Relaxed point defects in Li3TaO4 (P2/c)

Each is one defect in a periodic cell, named by the atoms that it adds and removes. Nearby atoms may have rearranged, and its site needn't be the most stable one. Unless it was free, the lattice is the bulk crystal's, which may come from another functional.

Li in place of one Ta atom (Li37O48Ta11, charge -3, atomic moments summing to 0.8 μB), loosely relaxed in r2SCAN:
96
Lattice="6.0066 -5.9832 0.0025 6.0066 5.9832 0.0025 -2.9902 0 12.416" pbc="T T T"
O 5.18 -5.166 0.933
O 2.345 -2.332 0.921
O 8.369 -2.305 0.923
Ta 3.957 -3.738 1.028
Li 9.835 -0.764 0.972
O 5.219 0.84 0.985
Li 6.809 -3.76 1.143
O 5.188 -2.32 1.061
Li 6.495 -0.771 1.052
Li 0.491 -0.739 1.061
Li 3.775 -0.739 1.084
O 8.339 0.846 1.138
O 2.382 0.851 1.096
Ta 3.927 2.227 1.066
O 5.183 3.673 1.087
Li 6.767 2.267 1.169
O 3.656 -3.819 2.983
O 6.831 -0.695 3.048
O 3.685 2.179 3.014
O 6.893 -3.858 3.083
Li 2.301 -2.197 3.133
O 0.797 -0.692 3.051
O 3.648 -0.661 3.09
O 9.699 -0.668 3.145
Ta 8.265 0.528 3.119
Li 5.2 0.554 3.133
Li 5.242 4.041 3.121
Li 5.363 -2.226 3.222
Ta 2.145 0.635 3.191
O 6.878 2.168 3.211
Li 5.321 -5.172 3.3
Li 8.17 -2.337 3.253
Li 3.905 -3.736 5.086
O 5.239 -2.337 5.147
Li 3.873 -0.758 5.099
O 2.286 0.729 5.08
O 8.179 0.855 5.065
Li 3.707 2.239 5.084
O 5.334 3.686 5.119
O 5.232 -5.133 5.225
Li 6.722 -3.735 5.174
Li 6.632 -0.933 5.228
Li 9.904 -0.76 5.25
O 5.335 0.824 5.211
Ta 6.561 2.265 5.177
O 2.158 -2.322 5.283
O 8.283 -2.23 5.259
Li 0.619 -0.575 5.297
Li 2.252 0.804 7.045
Li 5.165 -5.082 7.143
Li 5.357 -2.385 7.103
Li 8.42 0.693 7.109
O 6.858 2.328 7.14
Ta 2.368 3.625 7.144
Ta 2.463 -2.259 7.231
O 3.679 -0.823 7.214
Li 4.993 0.712 7.215
O 3.671 5.13 7.246
O 3.684 -3.68 7.346
O 6.838 -0.823 7.327
O 0.906 2.346 7.275
O 3.711 2.289 7.289
Li 5.193 3.784 7.313
O 0.839 -0.83 7.35
O 2.147 -2.157 9.213
O 2.156 3.875 9.247
Li 3.738 5.293 9.205
Li 3.775 -4.004 9.306
Li 3.785 -0.655 9.285
Ta 6.794 -0.56 9.279
Ta 0.762 -0.526 9.303
O -0.67 0.69 9.282
O 5.335 0.674 9.255
Li 3.758 2.001 9.278
Li 0.781 2.313 9.255
Li 6.752 2.26 9.273
O 5.358 -2.149 9.426
O 2.204 0.673 9.413
O 8.185 0.706 9.384
O 5.364 3.827 9.412
O 3.836 -3.675 11.319
Li 2.241 -2.246 11.287
O 0.671 -0.854 11.276
O 6.667 -0.831 11.282
O 3.83 2.309 11.312
Li 2.224 3.733 11.283
Ta 5.082 -2.253 11.385
O 3.826 -0.829 11.438
Li 5.211 0.743 11.45
Li 8.522 0.737 11.371
Li 2.523 0.751 11.402
Ta 5.066 3.734 11.378
O 3.827 5.159 11.443
Li -0.792 0.749 11.492
O 0.668 2.334 11.48
O 6.655 2.321 11.473

Ta in place of one O atom (Li36O47Ta13, charge +1, atomic moments summing to 1.3 μB), loosely relaxed in r2SCAN:
96
Lattice="6.0066 -5.9832 0.0025 6.0066 5.9832 0.0025 -2.9902 0 12.416" pbc="T T T"
O 8.399 -2.389 0.922
O 2.389 -2.333 0.941
O 5.222 -5.168 1.031
O 5.221 -2.288 1.042
Li 6.639 -0.759 1.002
Li 9.828 -0.792 0.999
Li 3.868 -0.717 1.024
O 5.227 0.825 0.966
Ta 4.002 -3.734 1.07
Li 6.843 -3.712 1.087
O 8.379 0.84 1.138
Ta 3.974 2.271 1.066
O 5.249 3.655 1.144
Li 6.593 5.104 1.133
O 2.399 0.806 1.161
Li 6.793 2.208 1.157
O 3.7 -3.814 3.004
O 6.87 -0.692 3.037
O 3.717 2.137 3.027
Li 5.312 -5.369 3.089
Li 2.3 -2.283 3.105
Li 8.3 -2.288 3.091
Li 5.311 -1.975 3.093
O 0.885 -0.717 3.078
O 9.728 -0.698 3.138
Ta 2.309 0.525 3.116
Ta 8.297 0.529 3.103
Li 5.301 0.642 3.092
Li 5.302 3.947 3.12
O 6.919 -3.835 3.176
O 3.74 -0.704 3.162
O 6.905 2.154 3.21
O 5.377 -5.169 5.142
Li 3.776 -3.714 5.062
Ta 6.616 -3.734 5.124
O 5.376 -2.307 5.111
O 2.214 0.82 5.076
O 8.224 0.837 5.067
Li 3.801 2.214 5.07
O 5.391 3.671 5.116
Li 4.019 5.176 5.094
O 8.233 -2.328 5.21
Li 0.742 -0.77 5.18
Li 4.006 -0.778 5.174
Li 6.731 -0.733 5.237
O 5.37 0.821 5.227
Ta 6.621 2.24 5.169
O 2.221 -2.35 5.33
Li -1.008 0.621 6.968
Li 8.348 0.697 7.143
O 0.936 2.333 7.072
O 3.766 5.137 7.107
Li 5.374 -2.157 7.16
O 3.709 -0.837 7.223
Li 5.011 0.715 7.205
Li 2.329 0.756 7.15
O 6.884 2.323 7.154
Ta 2.495 3.738 7.161
Li 5.286 3.81 7.223
O 3.768 -3.726 7.299
Ta 2.439 -2.231 7.321
O 6.968 -0.814 7.3
O 3.74 2.31 7.296
O 0.876 -0.864 7.431
Li 6.357 2.285 8.961
O 5.522 -2.304 9.158
O 5.375 0.629 9.222
O 2.255 3.82 9.184
Ta 4.299 -4.032 9.319
O 2.459 -2.442 9.268
Li 3.671 -0.578 9.336
Ta 6.771 -0.647 9.328
Ta 0.477 -0.28 9.32
Li 3.698 2.012 9.288
Li 1.071 2.368 9.319
Li 3.659 5.138 9.334
O 8.35 0.638 9.403
O 2.099 0.703 9.366
O 5.362 3.943 9.399
Li 2.097 -3.817 10.47
O 3.847 -3.859 11.338
Ta 5.232 -2.28 11.279
O 3.93 -0.886 11.334
O 6.81 -0.808 11.343
O 0.602 -0.745 11.262
O 3.878 2.289 11.272
Li 2.417 0.905 11.368
Li 2.331 3.695 11.385
Ta 5.117 3.705 11.403
Li 2.264 -1.782 11.457
Li 5.202 0.719 11.482
O 6.661 2.311 11.499
O 0.821 2.374 11.477
O 3.813 5.057 11.536
Li 8.442 0.293 11.602
Li -0.904 0.611 11.726

Ta in place of one O atom (Li36O47Ta13, charge +3, atomic moments summing to 1.5 μB), loosely relaxed in r2SCAN:
96
Lattice="6.0066 -5.9832 0.0025 6.0066 5.9832 0.0025 -2.9902 0 12.416" pbc="T T T"
O 8.374 -2.366 0.908
O 5.236 -5.172 1.019
O 2.383 -2.338 0.951
Li 9.869 -0.78 1.04
O 5.234 0.806 0.987
Ta 3.995 -3.752 1.082
O 5.229 -2.309 1.08
Li 3.864 -0.757 1.09
Li 6.639 -0.748 1.063
O 8.388 0.818 1.138
Ta 3.994 2.231 1.077
O 5.223 3.655 1.099
Li 6.577 5.14 1.125
Li 6.815 -3.719 1.214
O 2.376 0.829 1.165
Li 6.8 2.209 1.176
O 3.7 -3.827 3.009
O 3.711 2.144 3.019
Li 5.308 -5.377 3.101
Li 2.285 -2.28 3.077
Li 8.305 -2.288 3.122
Li 5.312 -1.999 3.109
O 0.874 -0.712 3.075
O 6.874 -0.704 3.061
O 9.73 -0.71 3.143
Ta 2.3 0.527 3.129
Ta 8.304 0.518 3.099
Li 5.299 0.612 3.093
Li 5.282 3.94 3.108
O 6.906 -3.829 3.203
O 3.73 -0.704 3.157
O 6.898 2.142 3.199
Li 3.802 -3.732 4.995
Li 3.79 2.226 5.039
Ta 6.606 -3.742 5.145
O 5.364 -2.318 5.143
Li 0.703 -0.772 5.101
Li 4.033 -0.773 5.142
O 2.21 0.824 5.084
O 8.231 0.849 5.069
Ta 6.596 2.21 5.138
O 5.386 3.661 5.11
Li 4.007 5.193 5.1
O 5.363 -5.171 5.177
O 8.223 -2.331 5.241
Li 6.727 -0.763 5.206
O 5.356 0.804 5.215
O 2.228 -2.326 5.291
Li -0.767 0.424 7.008
Li 8.409 0.703 7.039
Li 2.355 0.785 7.114
O 0.929 2.323 7.116
O 6.906 2.332 7.121
Li 5.266 3.808 7.132
O 3.768 5.134 7.139
Ta 2.399 -2.175 7.203
Li 5.364 -2.155 7.195
O 3.704 -0.822 7.213
Li 4.99 0.69 7.176
Ta 2.513 3.707 7.175
O 6.951 -0.812 7.325
O 3.769 2.309 7.31
O 3.743 -3.648 7.421
O 0.846 -0.825 7.362
Li 6.154 2.308 8.816
O 2.144 -2.138 9.246
O 5.403 0.636 9.225
O 2.248 3.825 9.191
Ta 4.254 -4.038 9.29
O 5.473 -2.242 9.285
Li 3.783 -0.582 9.313
Ta 6.867 -0.559 9.27
Li 3.652 2.054 9.323
Li 1.036 2.334 9.341
Li 3.771 5.095 9.304
Ta 0.77 -0.542 9.369
O 2.165 0.703 9.376
O 8.391 0.666 9.384
O 5.351 3.901 9.429
Li 1.947 -3.695 10.295
O 3.768 -3.757 11.207
O 6.758 -0.862 11.261
O 0.66 -0.77 11.285
O 3.848 2.281 11.31
Ta 5.213 -2.253 11.363
O 3.911 -0.868 11.366
Li 2.524 0.82 11.418
Li 2.297 3.703 11.382
Ta 5.082 3.675 11.432
Li 5.228 0.728 11.485
O 0.723 2.308 11.488
O 6.662 2.312 11.513
O 3.851 5.102 11.5
Li 2.299 -1.852 11.612
Li 8.509 0.398 11.589
Li -0.779 0.608 11.737

Ta in place of one O atom (Li36O47Ta13, charge +5), loosely relaxed in r2SCAN:
96
Lattice="6.0066 -5.9832 0.0025 6.0066 5.9832 0.0025 -2.9902 0 12.416" pbc="T T T"
O 8.249 -2.452 0.855
O 5.183 -5.164 0.981
O 2.287 -2.333 0.987
O 5.14 0.797 1.01
Ta 3.92 -3.768 1.086
O 5.162 -2.333 1.075
Li 3.772 -0.771 1.083
Li 6.428 -0.769 1.102
Li 9.819 -0.745 1.093
O 8.319 0.814 1.135
Ta 3.917 2.211 1.125
O 5.094 3.673 1.114
Li 6.447 5.199 1.124
O 2.289 0.845 1.17
Li 6.722 2.206 1.187
Li 6.709 -3.736 1.34
O 3.631 -3.852 3.014
O 3.615 2.153 3.025
Li 5.193 -5.38 3.143
Li 2.2 -2.303 3.11
Li 5.217 -2.045 3.136
O 0.772 -0.698 3.083
O 6.789 -0.735 3.068
Ta 2.208 0.503 3.146
Ta 8.197 0.513 3.104
Li 5.221 0.578 3.14
Li 5.2 3.964 3.128
Li 8.221 -2.273 3.212
O 3.634 -0.713 3.166
O 9.628 -0.72 3.156
O 6.799 2.128 3.202
O 6.778 -3.83 3.269
Li 3.69 -3.76 5.024
Li 3.942 -0.817 5.133
Li 9.925 -0.721 5.109
O 2.106 0.825 5.108
O 8.122 0.823 5.072
Li 3.7 2.216 5.078
Ta 6.498 2.214 5.138
O 5.28 3.664 5.106
Ta 6.502 -3.774 5.172
O 5.286 -2.342 5.186
Li 0.647 -0.762 5.157
Li 6.64 -0.775 5.222
O 5.258 0.801 5.209
O 5.263 -5.189 5.261
O 2.132 -2.349 5.253
O 8.091 -2.402 5.36
Li 5.239 4.126 6.94
Li 8.299 0.737 7.044
Li 4.883 -5.231 7.147
Li 4.877 0.54 7.063
Li 2.267 0.686 7.117
O 6.798 2.346 7.145
Ta 2.395 -2.278 7.16
Li 5.182 -2.195 7.219
O 3.624 -0.844 7.195
Ta 2.443 3.726 7.248
O 3.644 5.162 7.238
O 3.626 -3.694 7.347
O 6.855 -0.804 7.339
O 0.795 -0.848 7.357
O 0.702 2.296 7.375
O 3.658 2.29 7.365
Li 5.302 2.365 8.272
Ta 6.691 -0.46 9.23
O 5.285 0.764 9.226
O 2.06 3.706 9.239
Li 3.381 -3.85 9.256
O 2.206 -2.129 9.254
O 5.422 -2.085 9.296
Ta 0.693 -0.785 9.311
Li 3.673 -0.634 9.262
O 1.984 0.786 9.432
O 5.222 3.905 9.404
Li 3.605 5.269 9.438
O 8.175 0.671 9.488
Ta 0.44 2.109 9.457
Li 3.42 2.074 9.472
Li 7.07 2.251 9.708
O 4.589 -3.889 10.642
O 0.538 -0.812 11.276
O 6.562 -0.834 11.259
Ta 5.084 -2.137 11.414
O 3.698 -0.917 11.387
O 3.798 2.277 11.366
O 0.886 2.367 11.377
Li 2.25 3.754 11.443
Li 2.067 -2.026 11.523
Li 8.314 0.457 11.486
Li 2.447 0.761 11.464
Li 5.147 0.803 11.528
O 6.633 2.372 11.51
Ta 5 3.7 11.514
O 3.731 5.111 11.479
Li -0.952 0.564 11.705

Ta in place of one O atom (Li36O47Ta13, charge +7), loosely relaxed in r2SCAN:
96
Lattice="6.0066 -5.9832 0.0025 6.0066 5.9832 0.0025 -2.9902 0 12.416" pbc="T T T"
Li 9.904 -0.753 0.716
Li 6.747 -3.839 0.917
O 2.316 -2.417 0.906
O 8.386 -2.331 0.912
Li 6.533 -0.775 0.918
Li 3.937 -0.739 0.898
Li 6.722 2.152 0.904
Li 6.478 5.199 0.932
O 5.148 -5.176 1.043
Ta 3.952 -3.695 0.976
O 2.336 0.801 1.045
O 5.231 0.833 0.994
Ta 3.99 2.268 0.968
O 5.227 -2.341 1.093
O 5.207 3.684 1.114
O 8.431 0.711 1.219
Li 1.843 -2.39 2.696
Li 8.188 -2.438 2.773
Li 5.488 -5.388 2.874
Li 5.726 -2.241 2.895
Ta 2.266 0.537 2.911
O 0.867 -0.756 3.023
Li 5.207 0.69 3.024
O 3.592 2.186 2.975
Li 5.397 3.84 3.037
O 3.426 -3.571 3.096
O 7.026 -0.866 3.149
O 3.777 -0.533 3.109
Ta 8.151 0.591 3.06
O 6.839 -3.9 3.184
O 6.797 1.966 3.218
Li 3.719 -1.959 3.986
O 10.068 0.264 4.101
O 5.214 -2.837 5.002
Li 3.835 2.322 4.951
O 5.376 3.691 5.021
Ta 3.675 -4.077 5.129
Li 0.831 -0.912 5.063
O 2.079 0.752 5.067
Ta 7.031 -3.63 5.153
O 2.346 -2.538 5.213
O 8.293 -2.282 5.227
O 8.001 0.829 5.22
O 5.229 0.828 5.285
Ta 6.461 2.198 5.284
Li 3.918 4.826 5.295
Li 6.661 -0.643 5.411
Li 3.714 -0.178 5.446
O 3.706 -3.889 7.058
O 0.854 2.253 7.052
O 3.732 -0.938 7.172
O 6.847 2.35 7.161
O 3.76 5.111 7.208
O 6.888 -0.951 7.346
O 0.925 -0.895 7.324
O 3.672 2.261 7.29
Li 5.339 -2.303 7.437
Ta 2.372 -2.196 7.379
Li 8.257 0.642 7.358
Li 2.277 0.768 7.374
Li 4.968 0.759 7.366
Ta 2.504 3.726 7.444
Li -0.905 0.583 7.487
Li 5.287 3.682 7.493
O 2.264 -2.248 9.244
Ta 6.73 -0.56 9.346
O -0.638 0.659 9.318
O 5.333 0.674 9.266
O 8.189 0.652 9.332
O 2.227 3.776 9.292
Li 3.756 -4.038 9.421
O 5.387 -2.203 9.399
Li 3.794 -0.661 9.391
Ta 0.767 -0.564 9.446
O 2.213 0.631 9.363
Li 3.763 1.923 9.37
Li 6.774 2.209 9.415
O 5.439 3.799 9.426
Li 3.756 5.367 9.43
Li 0.771 2.224 9.464
O 3.833 -3.71 11.344
Li 2.308 -2.282 11.315
O 0.712 -0.875 11.329
O 6.688 -0.847 11.266
O 3.847 2.254 11.327
Li 2.262 3.719 11.275
Ta 5.068 -2.288 11.361
O 3.84 -0.857 11.413
Li 2.536 0.718 11.381
Li 5.182 0.696 11.4
Li 8.474 0.732 11.363
Ta 5.041 3.692 11.361
O 3.825 5.116 11.415
Li -0.846 0.723 11.468
O 0.7 2.313 11.466
O 6.715 2.284 11.503

Ta in place of one O atom (Li36O47Ta13, charge -1), loosely relaxed in r2SCAN:
96
Lattice="6.0066 -5.9832 0.0025 6.0066 5.9832 0.0025 -2.9902 0 12.416" pbc="T T T"
O 2.379 -2.303 0.935
O 5.218 -5.142 0.988
Ta 3.987 -3.708 1.027
O 8.393 -2.319 0.982
Li 0.539 -0.722 1.043
Li 3.812 -0.727 1
Li 6.472 -0.739 1.033
Li 9.897 -0.748 0.969
O 5.229 0.833 0.993
O 5.216 -2.294 1.105
O 2.384 0.849 1.144
O 8.374 0.86 1.107
Ta 3.978 2.247 1.072
Li 6.809 2.279 1.078
O 5.226 3.677 1.094
Li 6.805 -3.754 1.167
O 3.664 -3.819 2.991
Li 2.256 -2.223 3.032
O 6.847 -0.701 2.99
Ta 8.269 0.52 3.042
O 3.712 2.166 3.022
Li 8.213 -2.333 3.147
Li 5.422 -2.045 3.144
O 0.842 -0.707 3.067
O 9.715 -0.683 3.13
Ta 2.219 0.6 3.134
Li 5.24 0.612 3.115
Li 5.324 3.972 3.06
Li 5.308 -5.245 3.228
O 6.894 -3.867 3.197
O 3.685 -0.669 3.169
O 6.877 2.144 3.172
Li 3.901 -3.233 4.793
O 8.094 0.753 5.018
Li 3.91 4.801 5.023
Li 0.689 -0.793 5.127
O 2.268 0.831 5.102
Li 3.794 2.198 5.1
Ta 6.615 2.233 5.139
O 5.361 3.635 5.068
O 5.288 -5.197 5.24
O 2.21 -2.418 5.244
O 5.435 -2.262 5.181
O 8.314 -2.278 5.247
Li 4.042 -0.673 5.182
O 5.34 0.826 5.233
Li 6.712 -0.761 5.278
Ta 6.739 -3.701 5.47
Li 9.578 0.826 5.926
O 0.873 -0.875 7.116
Li 2.488 0.737 7.103
O 6.852 2.299 7.143
O 3.783 5.263 7.098
O 3.731 -0.855 7.225
O 3.694 -3.778 7.3
Ta 2.39 -2.217 7.282
Li 5.231 -2.187 7.264
Ta -0.494 0.79 7.348
Li 5.108 0.758 7.27
O 3.716 2.324 7.342
Ta 2.413 3.704 7.263
Li 5.248 3.65 7.349
O 6.899 -0.779 7.412
Li 8.144 0.831 7.517
Ta 0.882 -0.568 9.212
O 2.157 3.807 9.248
O 2.252 -2.257 9.271
Li 3.821 -0.658 9.333
O 5.366 0.693 9.307
Li 3.786 2.002 9.348
Li 3.708 -3.846 9.381
Ta 6.764 -0.574 9.391
O 2.309 0.652 9.43
O 8.204 0.682 9.444
O -0.655 0.86 9.378
Li 6.785 2.262 9.428
O 5.406 3.875 9.39
Li 3.784 5.378 9.354
O 5.362 -2.124 9.478
Li 0.877 2.26 9.568
Li 2.241 -2.181 11.303
O 0.667 -0.806 11.311
O 3.888 2.36 11.335
Li 2.563 -5.213 11.413
O 3.844 -3.651 11.402
O 6.707 -0.837 11.35
Li 2.532 0.73 11.406
Li -0.727 0.762 11.432
Li 2.314 3.743 11.356
Ta 5.139 3.814 11.376
O 3.836 5.185 11.435
Ta 5.08 -2.242 11.455
O 3.849 -0.809 11.488
Li 5.192 0.799 11.488
O 0.695 2.349 11.516
O 6.704 2.346 11.487

Ta in place of one O atom (Li36O47Ta13, charge -3), loosely relaxed in r2SCAN:
96
Lattice="6.0066 -5.9832 0.0025 6.0066 5.9832 0.0025 -2.9902 0 12.416" pbc="T T T"
O 2.381 -2.32 0.943
O 5.211 -5.144 0.985
Ta 3.981 -3.7 1.018
O 8.411 -2.309 1.004
Li 0.514 -0.74 1.041
Li 3.795 -0.72 1.005
Li 9.886 -0.742 0.959
O 5.253 0.848 1.01
Li 6.813 -3.758 1.131
O 5.214 -2.289 1.11
Li 6.482 -0.741 1.057
O 2.411 0.855 1.112
O 8.384 0.857 1.124
Ta 3.983 2.252 1.074
Li 6.826 2.289 1.077
O 5.229 3.687 1.115
O 3.673 -3.814 2.995
Li 2.257 -2.214 3.024
O 0.838 -0.708 3.043
O 6.853 -0.681 3.001
O 3.72 2.168 3.024
O 6.909 -3.851 3.092
Li 8.229 -2.319 3.134
Li 5.364 -1.996 3.126
O 3.691 -0.667 3.102
Ta 8.288 0.532 3.069
Ta 2.209 0.61 3.127
Li 5.246 0.631 3.116
Li 5.292 3.987 3.089
Li 5.303 -5.26 3.222
O 9.725 -0.679 3.152
O 6.891 2.146 3.191
Li 3.854 -3.249 4.815
O 2.329 0.77 5.049
O 8.148 0.789 5.042
O 5.363 -2.215 5.1
Li 0.668 -0.78 5.132
Li 4.024 -0.668 5.14
Li 3.776 2.188 5.147
O 5.35 3.627 5.078
O 5.361 -5.221 5.208
O 2.194 -2.389 5.238
O 8.277 -2.285 5.184
O 5.363 0.82 5.228
Ta 6.622 2.244 5.173
Li 3.854 4.749 5.173
Ta 6.715 -3.653 5.312
Li 6.713 -0.764 5.305
Li 9.683 0.771 5.95
Li 2.472 0.714 6.99
O 0.911 -0.831 7.121
O 6.885 2.296 7.147
Li 5.244 -2.166 7.187
O 3.734 -0.848 7.219
Ta 2.137 3.428 7.241
O 3.848 5.34 7.162
O 3.749 -3.733 7.274
Ta 2.412 -2.216 7.298
Li 5.067 0.776 7.303
O 3.683 2.259 7.319
O 6.883 -0.817 7.401
Ta -0.36 0.867 7.362
Li 5.052 3.753 7.381
Li 8.242 0.708 7.482
Ta 0.871 -0.489 9.232
Li 3.783 5.33 9.17
O 2.236 -2.242 9.267
O 5.385 0.682 9.307
Li 3.754 1.974 9.344
O 2.106 3.815 9.339
Li 3.759 -3.889 9.384
Li 3.834 -0.641 9.352
Ta 6.812 -0.61 9.38
O 8.203 0.696 9.434
Li 6.775 2.25 9.384
O 5.399 3.878 9.392
O 5.314 -2.101 9.507
O -0.689 0.84 9.479
Li 0.854 2.258 9.536
O 2.383 0.605 9.599
Li 2.232 -2.15 11.287
Li 2.311 3.731 11.329
Li 2.569 -5.222 11.397
O 3.836 -3.64 11.431
O 0.652 -0.814 11.362
O 6.699 -0.814 11.366
Li -0.727 0.757 11.439
Li 5.22 0.797 11.448
O 3.908 2.357 11.364
Ta 5.14 3.837 11.353
Ta 5.086 -2.232 11.46
Li 2.591 0.73 11.453
O 6.715 2.347 11.489
O 0.698 2.375 11.536
O 3.818 5.177 11.477
O 3.86 -0.806 11.555

Ta in place of one O atom (Li36O47Ta13, charge +2, atomic moments summing to 0.7 μB), loosely relaxed in r2SCAN:
96
Lattice="6.0066 -5.9832 0.0025 6.0066 5.9832 0.0025 -2.9902 0 12.416" pbc="T T T"
O 8.382 -2.403 0.92
O 2.374 -2.326 0.934
O 5.209 -5.18 1.034
Li 6.64 -0.756 1.022
Li 9.82 -0.806 1.006
O 5.218 0.817 0.97
Ta 3.991 -3.746 1.084
Li 6.831 -3.715 1.124
O 5.214 -2.301 1.052
Li 3.87 -0.73 1.068
O 8.37 0.833 1.142
Ta 3.964 2.262 1.059
O 5.234 3.652 1.115
Li 6.593 5.103 1.135
O 2.386 0.795 1.165
Li 6.777 2.202 1.172
O 3.693 -3.817 3.01
O 6.867 -0.7 3.048
O 3.712 2.137 3.019
Li 5.311 -5.379 3.097
Li 2.291 -2.28 3.098
Li 8.296 -2.295 3.087
Li 5.314 -1.986 3.101
O 0.879 -0.718 3.083
O 9.725 -0.706 3.144
Ta 2.304 0.524 3.121
Ta 8.295 0.518 3.105
Li 5.294 0.634 3.081
Li 5.29 3.94 3.112
O 6.911 -3.838 3.195
O 3.735 -0.707 3.162
O 6.898 2.151 3.205
Li 3.794 -3.718 5.023
Ta 6.62 -3.736 5.141
O 5.383 -2.308 5.122
Li 0.72 -0.765 5.138
O 2.212 0.821 5.084
O 8.226 0.844 5.068
Li 3.794 2.225 5.058
O 5.395 3.674 5.122
Li 4.023 5.178 5.101
O 5.374 -5.167 5.168
O 8.234 -2.33 5.232
Li 4.027 -0.766 5.155
Li 6.737 -0.744 5.223
O 5.363 0.819 5.221
Ta 6.608 2.226 5.152
O 2.232 -2.337 5.309
Li -1.013 0.638 6.985
Li 8.356 0.704 7.103
Li 2.363 0.769 7.129
O 0.934 2.331 7.107
O 6.912 2.331 7.135
O 3.775 5.149 7.141
Ta 2.465 -2.23 7.248
Li 5.394 -2.131 7.16
O 3.716 -0.823 7.208
Li 5.008 0.721 7.192
Ta 2.511 3.735 7.176
Li 5.291 3.803 7.207
O 3.802 -3.69 7.312
O 6.975 -0.793 7.305
O 3.756 2.316 7.296
O 0.898 -0.871 7.461
Li 6.346 2.291 8.915
O 5.512 -2.214 9.174
O 5.379 0.663 9.215
O 2.26 3.834 9.185
O 2.494 -2.468 9.254
Li 3.74 -0.588 9.322
Ta 6.797 -0.589 9.298
Ta 0.593 -0.365 9.336
Li 3.715 2.001 9.284
Li 1.051 2.377 9.301
Li 3.68 5.167 9.327
Ta 4.199 -3.89 9.36
O 2.147 0.685 9.362
O 8.335 0.671 9.401
O 5.402 3.926 9.405
Li 2.02 -3.821 10.474
O 0.641 -0.745 11.24
O 3.8 -3.893 11.334
Ta 5.205 -2.293 11.279
O 3.916 -0.888 11.345
O 6.789 -0.833 11.294
O 3.855 2.284 11.275
Li 2.444 0.87 11.388
Li 2.304 3.687 11.355
Ta 5.094 3.676 11.41
Li 2.276 -1.803 11.542
Li 5.198 0.706 11.495
O 0.774 2.336 11.46
O 6.635 2.307 11.516
O 3.833 5.076 11.496
Li 8.439 0.287 11.615
Li -0.9 0.609 11.761

Ta in place of one O atom (Li36O47Ta13, charge +4, atomic moments summing to 0.7 μB), loosely relaxed in r2SCAN:
96
Lattice="6.0066 -5.9832 0.0025 6.0066 5.9832 0.0025 -2.9902 0 12.416" pbc="T T T"
O 8.308 -2.372 0.915
O 5.147 -5.172 1.007
O 2.273 -2.331 0.977
Li 3.777 -0.772 1.015
Li 9.778 -0.754 0.99
O 5.118 0.81 0.984
Ta 3.904 -3.762 1.083
O 5.129 -2.32 1.097
Li 6.405 -0.741 1.098
O 8.294 0.828 1.142
Ta 3.888 2.221 1.113
O 5.1 3.653 1.052
Li 6.426 5.21 1.083
Li 6.701 -3.749 1.167
O 2.282 0.841 1.158
Li 6.705 2.22 1.164
O 3.612 -3.849 3.024
O 3.625 2.153 3.009
Li 5.185 -5.376 3.103
Li 2.195 -2.309 3.105
Li 8.201 -2.261 3.123
Li 5.203 -2.039 3.11
O 0.764 -0.705 3.068
O 6.778 -0.725 3.064
Ta 2.2 0.491 3.118
Ta 8.198 0.516 3.103
Li 5.216 0.594 3.134
Li 5.191 3.965 3.12
O 6.784 -3.832 3.233
O 3.631 -0.711 3.158
O 9.625 -0.717 3.155
O 6.788 2.134 3.199
Li 3.682 -3.754 5.048
Ta 6.516 -3.768 5.132
Li 3.936 -0.815 5.133
Li 9.933 -0.695 5.107
O 2.119 0.836 5.085
O 8.114 0.82 5.075
Li 3.71 2.215 5.086
Ta 6.507 2.226 5.139
O 5.276 3.67 5.109
O 5.298 -2.338 5.171
Li 0.656 -0.764 5.185
Li 6.638 -0.774 5.202
O 5.265 0.804 5.211
O 5.278 -5.178 5.253
O 8.095 -2.379 5.343
O 2.115 -2.339 5.255
Li 5.236 4.115 6.972
Li 5.031 0.422 7.085
Li 2.358 0.678 7.086
Li 8.272 0.77 7.109
O 6.809 2.328 7.142
Li 4.885 -5.211 7.165
Ta 2.402 -2.28 7.185
Li 5.176 -2.23 7.247
O 3.656 -0.861 7.176
Ta 2.448 3.776 7.231
O 3.654 5.2 7.21
O 3.627 -3.695 7.309
O 0.766 2.265 7.329
O 0.802 -0.85 7.36
O 6.804 -0.875 7.389
O 3.667 2.338 7.367
Li 5.335 2.319 8.271
O 2.228 -2.139 9.233
O 5.282 0.701 9.229
O 2.103 3.761 9.248
Li 3.579 -3.829 9.337
Ta 0.704 -0.761 9.334
Li 3.669 -0.624 9.274
Ta 6.714 -0.507 9.341
Ta 0.631 2.049 9.332
O 5.35 -2.258 9.414
O 2.149 0.707 9.408
O 8.171 0.664 9.433
O 5.258 3.86 9.407
Li 3.623 5.261 9.421
Li 3.529 2.024 9.465
Li 7.142 2.264 9.713
O 3.769 -3.671 11.331
O 6.586 -0.875 11.275
O 0.581 -0.846 11.282
O 0.592 2.242 11.326
Ta 4.95 -2.211 11.448
O 3.732 -0.812 11.435
O 3.761 2.306 11.365
Li 2.221 3.825 11.429
Li 2.19 -2.186 11.478
Li 2.476 0.712 11.46
Li 8.514 0.717 11.471
Li 5.125 0.766 11.545
O 6.604 2.34 11.513
Ta 5.002 3.709 11.489
O 3.762 5.149 11.457
Li -0.943 0.686 11.642
